Relaxed structures: P-3m1 Ta2C(0001) on Pmmn CuTe(001)

6 cells of Ta2C(0001) on 4 of CuTe(001), with [11-20] along [100]; the film is strained by +3.0% and −1.1% in the plane and −0.4% along its normal. The learned potential PET-MAD placed the film on the substrate, for up to three pairs of terminations. DFT then relaxed up to 6 Å on each side of the interface, with the rest of the substrate held and the rest of the film rigid, and the same atoms of each slab alone.

The interface (18 C, 16 Cu, 36 Ta and 16 Te atoms), relaxed in r2SCAN+rVV10:
86
Lattice="3.1949 0 0 0 15.9377 0 0 0 40.32" pbc="T T F"
Te 1.595 3.972 7.427
Te 1.595 7.956 7.427
Te 1.595 11.94 7.427
Te 1.595 15.925 7.427
Cu 1.599 1.978 9.09
Cu 1.599 5.963 9.09
Cu 1.599 9.947 9.09
Cu 1.599 13.932 9.09
Cu 0.006 3.976 9.609
Cu 0.006 7.96 9.609
Cu 0.006 11.945 9.609
Cu 0.006 15.929 9.609
Te 3.192 1.985 11.262
Te 3.192 5.969 11.262
Te 3.192 9.953 11.262
Te 3.192 13.938 11.262
Te 0.988 3.922 14.327
Te 2.427 11.886 14.344
Te 2.532 7.753 14.898
Te 0.886 15.719 14.885
Cu 0.952 5.94 15.941
Cu 2.465 13.913 15.942
Cu 0.949 2.021 16.026
Cu 2.469 9.991 16.047
Cu 2.564 4.018 16.385
Cu 0.852 11.995 16.4
Cu 2.524 0.307 17.091
Cu 0.894 8.272 17.101
Te 2.515 2.471 18.421
Te 0.904 10.439 18.427
Te 0.909 6.116 18.53
Te 2.51 14.091 18.53
Ta 2.512 0.402 20.582
Ta 0.916 3.052 20.64
Ta 0.907 8.37 20.583
Ta 2.503 11.021 20.643
Ta 2.507 5.725 20.72
Ta 0.912 13.696 20.72
C 2.511 2.167 21.873
C 0.912 4.812 21.911
C 2.506 7.512 21.856
C 0.908 10.135 21.874
C 2.507 12.782 21.912
C 0.913 15.482 21.855
Ta 0.913 1.296 23.089
Ta 2.51 3.947 23.126
Ta 0.91 6.635 23.113
Ta 2.506 9.264 23.09
Ta 0.909 11.916 23.126
Ta 2.509 14.604 23.113
Ta 2.508 0.459 25.546
Ta 0.911 3.116 25.546
Ta 2.508 5.772 25.546
Ta 0.911 8.428 25.546
Ta 2.508 11.084 25.546
Ta 0.911 13.741 25.546
C 2.508 2.231 26.788
C 0.91 4.887 26.788
C 2.508 7.543 26.788
C 0.91 10.199 26.788
C 2.508 12.856 26.788
C 0.91 15.512 26.788
Ta 0.913 1.345 28.031
Ta 2.51 4.001 28.031
Ta 0.913 6.657 28.031
Ta 2.51 9.314 28.031
Ta 0.913 11.97 28.031
Ta 2.51 14.626 28.031
Ta 2.512 0.487 30.444
Ta 0.915 3.143 30.444
Ta 2.512 5.799 30.444
Ta 0.915 8.456 30.444
Ta 2.512 11.112 30.444
Ta 0.915 13.768 30.444
C 2.513 2.263 31.671
C 0.915 4.919 31.671
C 2.513 7.576 31.671
C 0.915 10.232 31.671
C 2.513 12.888 31.671
C 0.915 15.545 31.671
Ta 0.914 1.373 32.921
Ta 2.512 4.03 32.921
Ta 0.914 6.686 32.921
Ta 2.512 9.342 32.921
Ta 0.914 11.998 32.921
Ta 2.512 14.655 32.921

The strained slab of P-3m1 Ta2C(0001) alone (18 C and 36 Ta atoms), relaxed in r2SCAN+rVV10:
54
Lattice="3.1949 0 0 0 15.9377 0 0 0 25.6" pbc="T T F"
Ta 2.506 0.325 6.661
Ta 0.908 2.981 6.661
Ta 2.506 5.637 6.661
Ta 0.908 8.294 6.661
Ta 2.506 10.95 6.661
Ta 0.908 13.606 6.661
C 2.506 2.106 7.871
C 0.908 4.762 7.871
C 2.506 7.419 7.871
C 0.908 10.075 7.871
C 2.506 12.731 7.871
C 0.908 15.387 7.871
Ta 0.908 1.233 9.106
Ta 2.506 3.889 9.106
Ta 0.908 6.546 9.106
Ta 2.506 9.202 9.106
Ta 0.908 11.858 9.106
Ta 2.506 14.514 9.106
Ta 2.506 0.382 11.557
Ta 0.908 3.038 11.557
Ta 2.506 5.694 11.557
Ta 0.908 8.35 11.557
Ta 2.506 11.007 11.557
Ta 0.908 13.663 11.557
C 2.505 2.153 12.8
C 0.908 4.809 12.8
C 2.505 7.465 12.8
C 0.908 10.122 12.8
C 2.505 12.778 12.8
C 0.908 15.434 12.8
Ta 0.91 1.267 14.042
Ta 2.508 3.924 14.042
Ta 0.91 6.58 14.042
Ta 2.508 9.236 14.042
Ta 0.91 11.892 14.042
Ta 2.508 14.549 14.042
Ta 2.51 0.409 16.455
Ta 0.912 3.065 16.455
Ta 2.51 5.722 16.455
Ta 0.912 8.378 16.455
Ta 2.51 11.034 16.455
Ta 0.912 13.691 16.455
C 2.51 2.185 17.683
C 0.913 4.842 17.683
C 2.51 7.498 17.683
C 0.913 10.154 17.683
C 2.51 12.81 17.683
C 0.913 15.467 17.683
Ta 0.912 1.296 18.933
Ta 2.509 3.952 18.933
Ta 0.912 6.608 18.933
Ta 2.509 9.264 18.933
Ta 0.912 11.921 18.933
Ta 2.509 14.577 18.933
